Relaxed surfaces of InP (F-43m)

Miller indices refer to the conventional cell with roughly a = 5.8 Å. A slab's termination, or an adsorbate's site, needn't be the most stable one. Unless it was free, the lattice is the bulk crystal's, which may come from another functional.

A (110) slab (8 In and 8 P atoms), relaxed in r2SCAN+rVV10:
16
Lattice="4.1228 0 0 0 5.8305 0 0 0 28.7697" pbc="T T F"
P 2.061 1.571 6.8
In 0 0.328 7.485
In 2.061 2.82 9.038
P 0 4.299 9.178
P 2.061 1.411 11.198
In 0 5.755 11.287
In 2.061 2.83 13.303
P 0 4.306 13.364
P 2.061 1.391 15.406
In 0 5.745 15.467
In 2.061 2.84 17.483
P 0 4.326 17.572
P 2.061 1.384 19.591
In 0 5.735 19.731
In 2.061 3.243 21.285
P 0 4.486 21.969

A (210) slab (24 In and 24 P atoms), relaxed in r2SCAN+rVV10:
48
Lattice="5.8305 0 0 0 13.0373 0 0 0 29.9848" pbc="T T F"
In 3.329 5.453 7.004
P 5.102 2.794 7.41
P 4.254 11.224 8.075
P 0.914 4.111 8.189
In 5.498 0.391 8.254
In 2.952 2.746 9.129
In 5.441 9.352 9.289
P 4.249 7.114 9.423
P 1.608 0.693 9.809
In 5.808 5.264 10.312
In 2.978 11.677 10.273
P 1.483 9.729 10.946
P 4.336 3.362 11.162
In 2.978 7.73 11.564
In 0.019 1.389 11.727
P 1.439 5.871 12.321
P 4.412 12.383 12.282
In 0.046 10.419 12.963
In 2.887 3.948 13.117
P 4.354 8.48 13.608
P 1.444 1.967 13.735
In 0.022 6.564 14.332
In 2.932 13.019 14.255
P 1.486 11.045 14.939
P 4.402 4.6 15.046
In 0.017 2.626 15.729
In 2.937 9.081 15.653
P 4.359 0.641 16.25
P 1.439 7.165 16.377
In 5.802 11.697 16.868
In 2.961 5.226 17.022
P 1.496 3.262 17.703
P 4.354 9.774 17.663
In 2.934 1.218 18.258
In 0.062 7.915 18.421
P 1.421 12.283 18.823
P 4.398 5.916 19.039
In 0.063 3.968 19.712
In 2.893 10.381 19.673
P 4.523 1.914 20.176
P 1.333 8.531 20.562
In 2.526 6.293 20.696
In 0.037 12.899 20.856
In 2.583 2.216 21.731
P 3.83 11.533 21.796
P 1.339 4.421 21.91
P 2.187 12.851 22.575
In 0.414 10.192 22.98

A (110) slab (11 In and 11 P atoms), relaxed in r2SCAN+rVV10 with the first 6 atoms held:
22
Lattice="4.1228 0 0 0 5.8305 0 0 0 34.9538" pbc="T T F"
In 0 0 15.416
P 2.061 1.458 15.416
In 2.061 2.915 17.477
P 0 4.373 17.477
In 0 0 19.538
P 2.061 1.458 19.538
P 2.061 1.644 6.79
In 0 0.397 7.463
In 2.061 2.889 9.032
P 0 4.368 9.153
P 2.061 1.478 11.19
In 0 5.821 11.26
In 2.061 2.891 13.304
P 0 4.371 13.335
In 2.061 2.891 21.649
P 0 4.371 21.619
In 0 5.821 23.694
P 2.061 1.478 23.764
P 0 4.368 25.8
In 2.061 2.889 25.922
In 0 0.397 27.49
P 2.061 1.644 28.164
